Relaxed structures from a DFT study of CH3C(CH)CHC(CH)CH3 adsorbed on Ru(10-15)

They can include metastable forms and reference structures, such as a clean host or a free molecule. Learned potentials proposed many of the starting structures, and made any amorphous part.

A slab (C7H9Ru80), relaxed in rev-vdW-DF2 with the first 40 atoms held:
96
Lattice="12.5651 0 0 -1.1695 10.7792 0 0 0 25" pbc="T T F"
Ru 6.883 0.747 6
Ru 6.591 3.442 6
Ru 6.299 6.136 6
Ru 6.006 8.831 6
Ru 0.308 0.034 6.134
Ru 0.016 2.728 6.134
Ru -0.276 5.423 6.134
Ru -0.569 8.118 6.134
Ru 4.544 1.856 6.803
Ru 4.252 4.551 6.803
Ru 3.96 7.246 6.803
Ru 3.667 9.941 6.803
Ru 10.535 1.143 6.937
Ru 10.242 3.838 6.937
Ru 9.95 6.533 6.937
Ru 9.657 9.227 6.937
Ru 2.498 0.271 7.607
Ru 2.205 2.966 7.607
Ru 1.913 5.661 7.607
Ru 1.621 8.355 7.607
Ru 8.196 2.252 7.741
Ru 7.903 4.947 7.741
Ru 7.611 7.642 7.741
Ru 7.318 10.337 7.741
Ru 0.159 1.381 8.411
Ru -0.134 4.075 8.411
Ru -0.426 6.77 8.411
Ru -0.718 9.465 8.411
Ru 6.149 0.667 8.544
Ru 5.857 3.362 8.544
Ru 5.564 6.057 8.544
Ru 5.272 8.752 8.544
Ru 10.385 2.49 9.214
Ru 10.092 5.185 9.214
Ru 9.8 7.88 9.214
Ru 9.508 10.574 9.214
Ru 3.81 1.777 9.348
Ru 3.518 4.471 9.348
Ru 3.225 7.166 9.348
Ru 2.933 9.861 9.348
Ru 8.35 0.905 10.011
Ru 8.054 3.6 10.01
Ru 7.761 6.294 10.025
Ru 7.462 8.988 10.014
Ru 1.77 0.195 10.113
Ru 1.478 2.886 10.112
Ru 1.182 5.579 10.111
Ru 0.886 8.275 10.113
Ru 6.008 2.015 10.794
Ru 5.713 4.713 10.802
Ru 5.39 7.398 10.783
Ru 5.121 10.114 10.8
Ru 11.972 1.302 10.93
Ru 11.68 3.995 10.931
Ru 11.388 6.687 10.932
Ru 11.093 9.384 10.933
Ru 3.32 5.81 11.639
Ru 3.026 8.502 11.604
Ru 3.919 0.415 11.653
Ru 9.629 2.404 11.745
Ru 3.636 3.114 11.666
Ru 9.342 5.099 11.74
Ru 9.066 7.8 11.714
Ru 8.753 10.49 11.735
Ru 1.576 1.535 12.326
Ru 1.288 4.224 12.327
Ru 0.998 6.92 12.316
Ru 0.696 9.62 12.32
Ru 7.585 0.864 12.464
Ru 7.252 3.523 12.47
Ru 7.018 6.21 12.498
Ru 6.705 8.933 12.516
Ru 11.885 2.653 13.078
Ru 11.596 5.348 13.08
Ru 11.31 8.041 13.081
Ru 11.009 10.742 13.078
Ru 5.321 1.95 13.219
Ru 4.999 4.598 13.233
Ru 4.681 7.257 13.313
Ru 4.383 10.072 13.305
C 6.473 7.587 14.234
H 7.229 6.762 14.473
C 3.841 8.496 14.7
C 6.859 8.861 14.767
H 2.79 8.271 14.925
H 8.969 8.395 14.947
C 5.833 9.833 15.161
H 8.569 10.104 15.237
C 8.22 9.07 15.389
C 4.472 9.523 15.45
H 6.226 10.759 15.596
H 2.641 10.366 16.24
H 5.261 0.595 16.506
H 8.171 8.883 16.477
C 3.716 10.34 16.468
H 3.845 9.9 17.471

A slab (C7H9Ru80), relaxed in rev-vdW-DF2 with the first 40 atoms held:
96
Lattice="12.5651 0 0 -1.1695 10.7792 0 0 0 25" pbc="T T F"
Ru 6.883 0.747 6
Ru 6.591 3.442 6
Ru 6.299 6.136 6
Ru 6.006 8.831 6
Ru 0.308 0.034 6.134
Ru 0.016 2.728 6.134
Ru -0.276 5.423 6.134
Ru -0.569 8.118 6.134
Ru 4.544 1.856 6.803
Ru 4.252 4.551 6.803
Ru 3.96 7.246 6.803
Ru 3.667 9.941 6.803
Ru 10.535 1.143 6.937
Ru 10.242 3.838 6.937
Ru 9.95 6.533 6.937
Ru 9.657 9.227 6.937
Ru 2.498 0.271 7.607
Ru 2.205 2.966 7.607
Ru 1.913 5.661 7.607
Ru 1.621 8.355 7.607
Ru 8.196 2.252 7.741
Ru 7.903 4.947 7.741
Ru 7.611 7.642 7.741
Ru 7.318 10.337 7.741
Ru 0.159 1.381 8.411
Ru -0.134 4.075 8.411
Ru -0.426 6.77 8.411
Ru -0.718 9.465 8.411
Ru 6.149 0.667 8.544
Ru 5.857 3.362 8.544
Ru 5.564 6.057 8.544
Ru 5.272 8.752 8.544
Ru 10.385 2.49 9.214
Ru 10.092 5.185 9.214
Ru 9.8 7.88 9.214
Ru 9.508 10.574 9.214
Ru 3.81 1.777 9.348
Ru 3.518 4.471 9.348
Ru 3.225 7.166 9.348
Ru 2.933 9.861 9.348
Ru 8.35 0.91 10.006
Ru 8.058 3.6 10.008
Ru 7.761 6.286 9.999
Ru 7.47 8.993 9.997
Ru 1.771 0.201 10.106
Ru 1.476 2.89 10.129
Ru 1.19 5.582 10.128
Ru 0.892 8.277 10.124
Ru 6.003 2.016 10.79
Ru 5.708 4.709 10.794
Ru 5.418 7.403 10.792
Ru 5.119 10.1 10.796
Ru 11.975 1.29 10.937
Ru 11.672 3.993 10.932
Ru 11.375 6.681 10.932
Ru 11.091 9.381 10.937
Ru 3.935 0.42 11.645
Ru 3.633 3.125 11.645
Ru 3.355 5.811 11.643
Ru 3.074 8.517 11.627
Ru 9.629 2.402 11.744
Ru 9.331 5.108 11.746
Ru 9.005 7.78 11.718
Ru 8.738 10.494 11.723
Ru 1.595 1.572 12.319
Ru 1.266 4.233 12.33
Ru 0.997 6.902 12.353
Ru 0.719 9.624 12.374
Ru 7.552 0.824 12.469
Ru 7.257 3.513 12.469
Ru 6.968 6.208 12.469
Ru 6.673 8.902 12.465
Ru 11.892 2.675 13.08
Ru 11.567 5.301 13.089
Ru 11.31 8.064 13.13
Ru 10.986 10.75 13.149
Ru 5.323 1.942 13.224
Ru 5.032 4.632 13.232
Ru 4.747 7.326 13.226
Ru 4.463 10.031 13.238
C 0.476 8.375 14.16
H 1.229 7.574 14.424
C 10.324 9.139 14.571
C 0.77 9.655 14.705
H 9.279 8.888 14.789
H 2.888 9.282 14.998
C -0.315 10.597 15.017
H 3.549 0.207 15.28
C 10.888 10.217 15.296
C 2.081 9.932 15.398
H 1.191 0.757 15.47
H 10.177 0.194 16.057
C 11.251 0.248 16.282
H 11.557 1.306 16.272
H 1.998 9.726 16.481
H 10.242 10.643 17.303

A slab (C7H9Ru80), relaxed in rev-vdW-DF2 with the first 40 atoms held:
96
Lattice="12.5651 0 0 -1.1695 10.7792 0 0 0 25" pbc="T T F"
Ru 6.883 0.747 6
Ru 6.591 3.442 6
Ru 6.299 6.136 6
Ru 6.006 8.831 6
Ru 0.308 0.034 6.134
Ru 0.016 2.728 6.134
Ru -0.276 5.423 6.134
Ru -0.569 8.118 6.134
Ru 4.544 1.856 6.803
Ru 4.252 4.551 6.803
Ru 3.96 7.246 6.803
Ru 3.667 9.941 6.803
Ru 10.535 1.143 6.937
Ru 10.242 3.838 6.937
Ru 9.95 6.533 6.937
Ru 9.657 9.227 6.937
Ru 2.498 0.271 7.607
Ru 2.205 2.966 7.607
Ru 1.913 5.661 7.607
Ru 1.621 8.355 7.607
Ru 8.196 2.252 7.741
Ru 7.903 4.947 7.741
Ru 7.611 7.642 7.741
Ru 7.318 10.337 7.741
Ru 0.159 1.381 8.411
Ru -0.134 4.075 8.411
Ru -0.426 6.77 8.411
Ru -0.718 9.465 8.411
Ru 6.149 0.667 8.544
Ru 5.857 3.362 8.544
Ru 5.564 6.057 8.544
Ru 5.272 8.752 8.544
Ru 10.385 2.49 9.214
Ru 10.092 5.185 9.214
Ru 9.8 7.88 9.214
Ru 9.508 10.574 9.214
Ru 3.81 1.777 9.348
Ru 3.518 4.471 9.348
Ru 3.225 7.166 9.348
Ru 2.933 9.861 9.348
Ru 8.343 0.908 10.011
Ru 8.043 3.602 9.975
Ru 7.77 6.285 10.013
Ru 7.474 8.987 10.008
Ru 1.772 0.191 10.113
Ru 1.476 2.881 10.126
Ru 1.186 5.576 10.128
Ru 0.892 8.275 10.114
Ru 5.998 2.011 10.801
Ru 5.699 4.713 10.801
Ru 5.415 7.416 10.794
Ru 5.127 10.092 10.795
Ru 11.957 1.301 10.931
Ru 11.696 3.996 10.943
Ru 11.383 6.688 10.941
Ru 11.082 9.389 10.938
Ru 3.933 0.426 11.644
Ru 3.634 3.121 11.633
Ru 3.353 5.819 11.647
Ru 3.052 8.515 11.636
Ru 9.043 7.789 11.741
Ru 8.75 10.494 11.737
Ru 9.638 2.37 11.75
Ru 9.357 5.124 11.814
Ru 1.61 1.495 12.318
Ru 1.347 4.229 12.342
Ru 1.028 6.979 12.322
Ru 0.683 9.627 12.322
Ru 7.527 0.784 12.475
Ru 7.235 3.507 12.518
Ru 6.936 6.242 12.474
Ru 6.679 8.906 12.473
Ru 11.677 5.41 13.139
Ru 11.307 8.074 13.082
Ru 11.019 10.75 13.088
Ru 5.289 1.924 13.235
Ru 11.896 2.708 13.159
Ru 5.004 4.643 13.235
Ru 4.727 7.329 13.232
Ru 4.435 10.02 13.233
C 9.19 3.684 13.329
H 8.123 3.641 14.02
C 10.214 3.488 14.39
C 0.308 4.015 14.441
H 1.405 4.025 14.656
H 9.594 1.471 14.961
C 10.694 4.787 14.968
C -0.48 4.881 15.268
C 9.918 2.41 15.435
H 9.966 5.473 15.417
H 1.108 6.157 15.986
H 10.801 2.21 16.059
H 9.105 2.759 16.103
C 0.101 5.829 16.277
H -0.536 6.718 16.399
H 0.17 5.331 17.259

A slab (C7H9Ru80), relaxed in rev-vdW-DF2 with the first 40 atoms held:
96
Lattice="12.5651 0 0 -1.1695 10.7792 0 0 0 25" pbc="T T F"
Ru 6.883 0.747 6
Ru 6.591 3.442 6
Ru 6.299 6.136 6
Ru 6.006 8.831 6
Ru 0.308 0.034 6.134
Ru 0.016 2.728 6.134
Ru -0.276 5.423 6.134
Ru -0.569 8.118 6.134
Ru 4.544 1.856 6.803
Ru 4.252 4.551 6.803
Ru 3.96 7.246 6.803
Ru 3.667 9.941 6.803
Ru 10.535 1.143 6.937
Ru 10.242 3.838 6.937
Ru 9.95 6.533 6.937
Ru 9.657 9.227 6.937
Ru 2.498 0.271 7.607
Ru 2.205 2.966 7.607
Ru 1.913 5.661 7.607
Ru 1.621 8.355 7.607
Ru 8.196 2.252 7.741
Ru 7.903 4.947 7.741
Ru 7.611 7.642 7.741
Ru 7.318 10.337 7.741
Ru 0.159 1.381 8.411
Ru -0.134 4.075 8.411
Ru -0.426 6.77 8.411
Ru -0.718 9.465 8.411
Ru 6.149 0.667 8.544
Ru 5.857 3.362 8.544
Ru 5.564 6.057 8.544
Ru 5.272 8.752 8.544
Ru 10.385 2.49 9.214
Ru 10.092 5.185 9.214
Ru 9.8 7.88 9.214
Ru 9.508 10.574 9.214
Ru 3.81 1.777 9.348
Ru 3.518 4.471 9.348
Ru 3.225 7.166 9.348
Ru 2.933 9.861 9.348
Ru 8.345 0.907 10.006
Ru 8.052 3.608 10.004
Ru 7.764 6.297 10.015
Ru 7.471 8.995 9.996
Ru 1.77 0.192 10.11
Ru 1.467 2.885 10.108
Ru 1.178 5.58 10.108
Ru 0.884 8.277 10.108
Ru 5.998 2.023 10.795
Ru 5.71 4.72 10.788
Ru 5.413 7.397 10.802
Ru 5.125 10.111 10.785
Ru 11.969 1.3 10.931
Ru 11.679 3.993 10.93
Ru 11.389 6.688 10.931
Ru 11.095 9.387 10.93
Ru 3.922 0.436 11.649
Ru 3.608 3.101 11.627
Ru 3.325 5.804 11.601
Ru 3.026 8.497 11.634
Ru 9.624 2.41 11.743
Ru 9.344 5.099 11.74
Ru 9.064 7.805 11.712
Ru 8.752 10.498 11.732
Ru 1.575 1.53 12.324
Ru 1.283 4.224 12.32
Ru 1.004 6.917 12.316
Ru 0.701 9.62 12.325
Ru 7.562 0.868 12.456
Ru 7.252 3.505 12.459
Ru 6.688 8.937 12.497
Ru 7.049 6.226 12.56
Ru 11.88 2.655 13.078
Ru 11.588 5.348 13.079
Ru 11.314 8.04 13.077
Ru 11.007 10.736 13.078
Ru 5.319 1.965 13.222
Ru 4.988 4.647 13.237
Ru 4.389 10.049 13.23
Ru 4.731 7.368 13.331
C 5.754 8.736 14.443
C 7.656 7.135 14.575
C 5.423 5.968 14.745
C 7.139 8.507 14.688
H 8.733 7.039 14.758
C 6.873 5.971 14.872
H 5.33 9.645 15.005
H 9.026 9.49 15.065
H 8.616 4.753 15.316
H 7.6 10.507 15.386
H 7.064 3.901 15.536
C 7.994 9.483 15.457
C 7.572 4.87 15.645
H 4.808 5.688 15.624
H 8.039 9.188 16.521
H 7.583 5.139 16.717

A slab (C7H9Ru80), relaxed in rev-vdW-DF2 with the first 40 atoms held:
96
Lattice="12.5651 0 0 -1.1695 10.7792 0 0 0 25" pbc="T T F"
Ru 6.883 0.747 6
Ru 6.591 3.442 6
Ru 6.299 6.136 6
Ru 6.006 8.831 6
Ru 0.308 0.034 6.134
Ru 0.016 2.728 6.134
Ru -0.276 5.423 6.134
Ru -0.569 8.118 6.134
Ru 4.544 1.856 6.803
Ru 4.252 4.551 6.803
Ru 3.96 7.246 6.803
Ru 3.667 9.941 6.803
Ru 10.535 1.143 6.937
Ru 10.242 3.838 6.937
Ru 9.95 6.533 6.937
Ru 9.657 9.227 6.937
Ru 2.498 0.271 7.607
Ru 2.205 2.966 7.607
Ru 1.913 5.661 7.607
Ru 1.621 8.355 7.607
Ru 8.196 2.252 7.741
Ru 7.903 4.947 7.741
Ru 7.611 7.642 7.741
Ru 7.318 10.337 7.741
Ru 0.159 1.381 8.411
Ru -0.134 4.075 8.411
Ru -0.426 6.77 8.411
Ru -0.718 9.465 8.411
Ru 6.149 0.667 8.544
Ru 5.857 3.362 8.544
Ru 5.564 6.057 8.544
Ru 5.272 8.752 8.544
Ru 10.385 2.49 9.214
Ru 10.092 5.185 9.214
Ru 9.8 7.88 9.214
Ru 9.508 10.574 9.214
Ru 3.81 1.777 9.348
Ru 3.518 4.471 9.348
Ru 3.225 7.166 9.348
Ru 2.933 9.861 9.348
Ru 8.339 0.904 9.99
Ru 8.058 3.602 10.006
Ru 7.762 6.296 10.007
Ru 7.461 8.99 9.989
Ru 1.473 2.88 10.133
Ru 1.183 5.581 10.12
Ru 0.886 8.281 10.133
Ru 1.772 0.192 10.153
Ru 5.998 2.019 10.792
Ru 5.713 4.712 10.788
Ru 5.421 7.404 10.79
Ru 5.125 10.096 10.794
Ru 11.949 1.29 10.916
Ru 11.675 4.001 10.922
Ru 11.385 6.681 10.922
Ru 11.071 9.388 10.915
Ru 3.952 0.43 11.625
Ru 3.632 3.117 11.648
Ru 3.332 5.815 11.643
Ru 3.044 8.511 11.649
Ru 9.616 2.4 11.733
Ru 9.334 5.103 11.742
Ru 9.03 7.803 11.733
Ru 8.733 10.49 11.739
Ru 1.287 4.262 12.317
Ru 1.001 6.892 12.317
Ru 1.595 1.557 12.407
Ru 0.721 9.6 12.407
Ru 7.558 0.824 12.466
Ru 7.258 3.519 12.466
Ru 6.963 6.209 12.468
Ru 6.674 8.899 12.466
Ru 11.775 2.736 13.105
Ru 11.583 5.348 13.08
Ru 11.21 7.94 13.105
Ru 5.347 1.949 13.229
Ru 5.029 4.634 13.224
Ru 4.735 7.332 13.223
Ru 4.466 10.022 13.227
Ru 10.888 10.726 13.216
C 0.353 1.441 14.288
C -0.512 9.453 14.285
C 2.505 0.277 14.649
C 1.738 1.48 14.674
C 0.847 9.715 14.673
H 3.571 0.393 14.894
H 12.277 2.241 14.877
H 11.601 8.533 14.874
H 1.833 3.603 15.105
H 1.391 7.663 15.117
H 3.399 2.762 15.209
H 2.745 8.816 15.2
C 2.318 2.663 15.411
C 1.669 8.687 15.413
H 2.184 2.537 16.5
H 1.52 8.792 16.502
